Relaxed structures from a DFT study of the rock-salt TiN(001) / C11b MoSi2(110) junction

They can include metastable forms and reference structures, such as a clean host or a free molecule. Learned potentials proposed many of the starting structures, and made any amorphous part.

The stack (30 Mo, 59 N, 60 Si and 59 Ti atoms), relaxed in r2SCAN under constraints:
208
Lattice="9.0063 0 0 2.6416 11.8627 0 0 0 34" pbc="T T F"
N 0 0 6.5
N 3.002 0 6.5
N 6.004 0 6.5
Ti 1.456 1.483 6.5
Ti 4.458 1.483 6.5
Ti 7.46 1.483 6.5
N 2.912 2.966 6.5
N 5.914 2.966 6.5
N 8.916 2.966 6.5
Ti 1.366 4.448 6.5
Ti 4.368 4.448 6.5
Ti 7.37 4.448 6.5
N 2.822 5.931 6.5
N 5.824 5.931 6.5
N 8.826 5.931 6.5
Ti 4.278 7.414 6.5
Ti 7.28 7.414 6.5
Ti 10.282 7.414 6.5
N 2.732 8.897 6.5
N 5.734 8.897 6.5
N 8.736 8.897 6.5
Ti 4.188 10.38 6.5
Ti 7.19 10.38 6.5
Ti 10.192 10.38 6.5
Ti 0 0 8.619
Ti 3.002 0 8.619
Ti 6.004 0 8.619
N 1.456 1.483 8.619
N 4.458 1.483 8.619
N 7.46 1.483 8.619
Ti 2.912 2.966 8.619
Ti 5.914 2.966 8.619
Ti 8.916 2.966 8.619
N 1.366 4.448 8.619
N 4.368 4.448 8.619
N 7.37 4.448 8.619
Ti 2.822 5.931 8.619
Ti 5.824 5.931 8.619
Ti 8.826 5.931 8.619
N 4.278 7.414 8.619
N 7.28 7.414 8.619
N 10.282 7.414 8.619
Ti 2.732 8.897 8.619
Ti 5.734 8.897 8.619
Ti 8.736 8.897 8.619
N 4.188 10.38 8.619
N 7.19 10.38 8.619
N 10.192 10.38 8.619
N 3.004 0.009 10.734
N 6.007 0.01 10.75
Ti 4.45 1.5 10.717
N 5.906 2.964 10.742
Ti 1.373 4.42 10.709
Ti 4.352 4.448 10.738
Ti 7.275 7.409 10.729
Ti 10.299 7.396 10.738
N 2.736 8.897 10.708
N 5.735 8.896 10.701
N 8.747 8.894 10.723
Ti 4.18 10.397 10.734
Ti 7.197 10.384 10.729
Ti 10.199 10.387 10.716
N 9.006 0.011 10.762
Ti 1.44 1.507 10.76
Ti 7.476 1.487 10.765
N 2.912 2.963 10.783
N 8.913 2.966 10.785
Ti 7.371 4.43 10.779
N 2.819 5.918 10.765
N 5.829 5.918 10.754
N 8.825 5.923 10.751
Ti 4.288 7.4 10.751
Ti 2.98 0.066 12.84
N 1.352 4.447 12.828
Ti 8.856 5.909 12.788
N 4.283 7.396 12.816
N 7.292 7.404 12.847
Ti 8.783 8.843 12.841
Ti 2.718 8.884 12.807
Ti 5.776 8.9 12.786
N 4.194 10.392 12.817
N 7.203 10.378 12.82
Ti 9.001 0.032 12.904
N 1.438 1.514 12.942
N 4.449 1.484 12.878
N 7.461 1.488 12.915
Ti 5.91 2.944 12.871
N 7.382 4.448 12.932
N 4.356 4.453 12.893
Ti 2.762 5.889 12.944
Ti 5.847 5.922 12.875
N 10.29 7.383 12.874
N 10.201 10.382 12.851
Ti 8.648 11.836 12.855
Ti 2.873 2.993 13.039
Ti 8.938 3.014 13.086
Ti 4.36 7.476 14.825
N 8.786 8.875 14.826
N 5.848 2.969 14.869
N 2.773 8.899 14.857
N 5.753 8.901 14.858
Ti 4.251 10.327 14.854
Ti 7.177 10.31 14.882
N 5.663 11.812 14.863
Ti 7.312 1.477 15.035
Ti 7.24 4.387 15.039
Ti 4.385 4.481 15.018
N 2.875 6.002 15.012
N 5.817 6.024 15.022
Ti 7.274 7.458 14.998
Ti 10.406 7.544 15.02
Ti 10.189 10.453 15.02
N 8.603 11.765 15.014
Ti 1.531 1.418 15.091
Ti 4.464 1.392 15.144
N 2.998 2.908 15.076
N 8.694 2.932 15.137
N 2.702 11.801 15.061
Si 3.031 5.829 16.852
Mo 3.171 3.056 17.268
Si 3.066 0.437 17.444
Si 7.839 5.747 17.381
Mo 5.475 6.92 17.38
Si 3.316 8.329 17.43
Si 7.822 8.446 17.423
Si 5.663 9.736 17.36
Mo 3.434 11.097 17.446
Si 5.513 1.877 17.479
Mo 7.798 3.125 17.492
Si 5.466 4.383 17.519
Si 1.012 4.489 17.533
Si 10.12 9.603 17.478
Mo 7.989 11.099 17.45
Si 7.64 0.532 17.59
Si 0.91 1.809 17.599
Mo 10.004 7.065 17.614
Si 6.638 6.409 19.644
Si 4.456 7.675 19.643
Mo 2.021 1.147 19.715
Mo 6.508 1.162 19.722
Si 4.279 2.462 19.673
Si 8.796 2.48 19.745
Si 2.128 3.777 19.675
Si 6.611 3.786 19.717
Mo 4.385 5.052 19.724
Mo 8.866 5.071 19.72
Si 2.176 6.402 19.686
Si 8.943 7.719 19.732
Mo 6.733 9.046 19.669
Mo 2.258 9.061 19.708
Si 4.529 10.353 19.664
Si 9.032 10.375 19.678
Si 6.867 11.685 19.685
Si 11.37 11.658 19.723
Si 5.461 4.439 21.941
Si 3.095 0.479 21.975
Si 7.594 0.487 21.976
Si 0.909 1.791 21.976
Si 5.403 1.797 21.977
Mo 3.182 3.107 21.968
Mo 7.688 3.112 21.98
Si 9.977 4.443 21.959
Si 3.281 5.744 21.971
Si 7.781 5.747 21.965
Mo 5.563 7.073 21.955
Mo 10.069 7.07 21.965
Si 3.349 8.388 21.954
Si 7.837 8.392 21.957
Si 5.658 9.694 21.957
Si 10.167 9.693 21.959
Mo 3.454 11.026 21.964
Mo 7.947 11.021 21.956
Mo 1.995 1.138 24.226
Mo 6.498 1.138 24.226
Si 4.277 2.463 24.226
Si 8.78 2.463 24.226
Si 2.094 3.767 24.226
Si 6.597 3.767 24.226
Mo 4.376 5.092 24.226
Mo 8.879 5.092 24.226
Si 2.155 6.417 24.226
Si 6.658 6.417 24.226
Si 4.476 7.721 24.226
Si 8.979 7.721 24.226
Mo 2.255 9.046 24.226
Mo 6.758 9.046 24.226
Si 4.537 10.371 24.226
Si 9.04 10.371 24.226
Si 6.857 11.675 24.226
Si 11.36 11.675 24.226
Si 3.086 0.486 26.49
Si 7.589 0.486 26.49
Si 0.903 1.79 26.49
Si 5.407 1.79 26.49
Mo 3.185 3.115 26.49
Mo 7.689 3.115 26.49
Si 5.468 4.44 26.49
Si 9.971 4.44 26.49
Si 3.285 5.744 26.49
Si 7.788 5.744 26.49
Mo 5.567 7.069 26.49
Mo 10.07 7.069 26.49
Si 3.346 8.394 26.49
Si 7.849 8.394 26.49
Si 5.667 9.698 26.49
Si 10.17 9.698 26.49
Mo 3.445 11.023 26.49
Mo 7.949 11.023 26.49

One of the parted halves (60 N and 60 Ti atoms), relaxed in r2SCAN with the first 48 atoms held:
120
Lattice="9.0063 0 0 2.6416 11.8627 0 0 0 34" pbc="T T F"
N 0 0 6.5
N 3.002 0 6.5
N 6.004 0 6.5
Ti 1.456 1.483 6.5
Ti 4.458 1.483 6.5
Ti 7.46 1.483 6.5
N 2.912 2.966 6.5
N 5.914 2.966 6.5
N 8.916 2.966 6.5
Ti 1.366 4.448 6.5
Ti 4.368 4.448 6.5
Ti 7.37 4.448 6.5
N 2.822 5.931 6.5
N 5.824 5.931 6.5
N 8.826 5.931 6.5
Ti 4.278 7.414 6.5
Ti 7.28 7.414 6.5
Ti 10.282 7.414 6.5
N 2.732 8.897 6.5
N 5.734 8.897 6.5
N 8.736 8.897 6.5
Ti 4.188 10.38 6.5
Ti 7.19 10.38 6.5
Ti 10.192 10.38 6.5
Ti 0 0 8.619
Ti 3.002 0 8.619
Ti 6.004 0 8.619
N 1.456 1.483 8.619
N 4.458 1.483 8.619
N 7.46 1.483 8.619
Ti 2.912 2.966 8.619
Ti 5.914 2.966 8.619
Ti 8.916 2.966 8.619
N 1.366 4.448 8.619
N 4.368 4.448 8.619
N 7.37 4.448 8.619
Ti 2.822 5.931 8.619
Ti 5.824 5.931 8.619
Ti 8.826 5.931 8.619
N 4.278 7.414 8.619
N 7.28 7.414 8.619
N 10.282 7.414 8.619
Ti 2.732 8.897 8.619
Ti 5.734 8.897 8.619
Ti 8.736 8.897 8.619
N 4.188 10.38 8.619
N 7.19 10.38 8.619
N 10.192 10.38 8.619
N 0 0 10.732
N 3.002 0 10.732
N 6.004 0 10.732
N 2.912 2.966 10.732
N 5.914 2.966 10.732
N 8.916 2.966 10.732
N 2.822 5.931 10.732
N 5.824 5.931 10.732
N 8.826 5.931 10.732
N 2.732 8.897 10.732
N 5.734 8.897 10.732
N 8.736 8.897 10.732
Ti 1.456 1.483 10.763
Ti 4.458 1.483 10.763
Ti 7.46 1.483 10.763
Ti 1.366 4.449 10.763
Ti 4.368 4.449 10.763
Ti 7.37 4.448 10.763
Ti 4.278 7.414 10.763
Ti 7.28 7.414 10.763
Ti 10.282 7.414 10.763
Ti 4.188 10.38 10.763
Ti 7.19 10.38 10.763
Ti 10.192 10.38 10.763
Ti 0 0 12.853
Ti 3.002 -0.001 12.853
Ti 6.004 0 12.853
N 1.456 1.483 12.863
N 4.458 1.483 12.863
N 7.46 1.483 12.863
Ti 2.912 2.966 12.853
Ti 5.914 2.966 12.853
Ti 8.916 2.966 12.853
N 1.366 4.448 12.862
N 4.368 4.448 12.863
N 7.37 4.449 12.862
Ti 2.822 5.931 12.853
Ti 5.824 5.931 12.853
Ti 8.826 5.931 12.853
N 4.278 7.414 12.863
N 7.28 7.414 12.863
N 10.282 7.414 12.863
Ti 2.732 8.898 12.853
Ti 5.734 8.897 12.853
Ti 8.736 8.897 12.853
N 4.188 10.38 12.862
N 7.19 10.38 12.862
N 10.192 10.38 12.862
Ti 1.456 1.483 14.858
Ti 4.458 1.483 14.858
Ti 7.46 1.483 14.858
Ti 1.366 4.449 14.858
Ti 4.368 4.449 14.858
Ti 7.37 4.448 14.858
Ti 4.277 7.414 14.858
Ti 7.28 7.414 14.858
Ti 10.282 7.414 14.858
Ti 4.188 10.38 14.858
Ti 7.19 10.38 14.858
Ti 10.192 10.38 14.858
N 0 0 15.031
N 3.002 0 15.031
N 6.004 0 15.031
N 2.912 2.966 15.031
N 5.914 2.965 15.031
N 8.916 2.966 15.031
N 2.822 5.932 15.031
N 5.824 5.932 15.031
N 8.826 5.932 15.031
N 2.732 8.897 15.031
N 5.734 8.897 15.031
N 8.736 8.897 15.031

One of the parted halves (30 Mo and 60 Si atoms), relaxed in r2SCAN with the first 36 atoms held:
90
Lattice="9.0063 0 0 2.6416 11.8627 0 0 0 34" pbc="T T F"
Si 4.167 0.653 24.324
Si 8.67 0.653 24.324
Mo 1.946 1.978 24.324
Mo 6.449 1.978 24.324
Si 4.228 3.303 24.324
Si 8.731 3.303 24.324
Si 2.045 4.607 24.324
Si 6.548 4.607 24.324
Mo 4.327 5.932 24.324
Mo 8.831 5.932 24.324
Si 2.106 7.257 24.324
Si 6.609 7.257 24.324
Si 4.427 8.561 24.324
Si 8.93 8.561 24.324
Mo 2.206 9.886 24.324
Mo 6.709 9.886 24.324
Si 4.488 11.211 24.324
Si 8.991 11.211 24.324
Mo 0.755 0.001 26.588
Mo 5.258 0.001 26.588
Si 3.037 1.326 26.588
Si 7.54 1.326 26.588
Si 0.854 2.63 26.588
Si 5.358 2.63 26.588
Mo 3.137 3.955 26.588
Mo 7.64 3.955 26.588
Si 5.419 5.28 26.588
Si 9.922 5.28 26.588
Si 3.236 6.584 26.588
Si 7.739 6.584 26.588
Mo 5.518 7.909 26.588
Mo 10.021 7.909 26.588
Si 3.297 9.234 26.588
Si 7.8 9.234 26.588
Si 5.618 10.538 26.588
Si 10.121 10.538 26.588
Si 3.012 1.343 17.535
Si 7.513 1.343 17.536
Si 0.886 2.613 17.535
Si 5.387 2.612 17.536
Si 5.392 5.297 17.536
Si 9.894 5.297 17.536
Si 3.267 6.567 17.535
Si 7.769 6.567 17.536
Si 3.27 9.252 17.534
Si 7.774 9.251 17.536
Si 5.648 10.521 17.536
Si 10.152 10.522 17.534
Mo 0.757 0.003 17.623
Mo 5.26 0 17.623
Mo 3.139 3.956 17.623
Mo 7.641 3.955 17.622
Mo 5.52 7.91 17.623
Mo 10.022 7.908 17.623
Si 4.172 0.651 19.775
Si 8.675 0.651 19.776
Mo 1.947 1.978 19.823
Mo 6.451 1.978 19.824
Si 4.227 3.305 19.775
Si 8.729 3.305 19.775
Si 2.05 4.605 19.776
Si 6.553 4.605 19.775
Mo 4.329 5.932 19.823
Mo 8.832 5.932 19.823
Si 2.105 7.259 19.775
Si 6.608 7.259 19.775
Si 4.432 8.559 19.775
Si 8.935 8.559 19.776
Mo 2.207 9.886 19.822
Mo 6.711 9.886 19.824
Si 4.486 11.213 19.775
Si 8.99 11.213 19.775
Mo 0.756 0 22.071
Mo 5.259 0.001 22.071
Si 3.044 1.323 22.057
Si 7.547 1.323 22.057
Si 0.85 2.632 22.057
Si 5.353 2.633 22.057
Mo 3.138 3.955 22.071
Mo 7.641 3.955 22.071
Si 5.426 5.277 22.057
Si 9.928 5.277 22.057
Si 3.231 6.587 22.057
Si 7.735 6.586 22.057
Mo 5.519 7.909 22.071
Mo 10.022 7.909 22.071
Si 3.304 9.231 22.057
Si 7.807 9.231 22.057
Si 5.613 10.541 22.057
Si 10.116 10.541 22.057
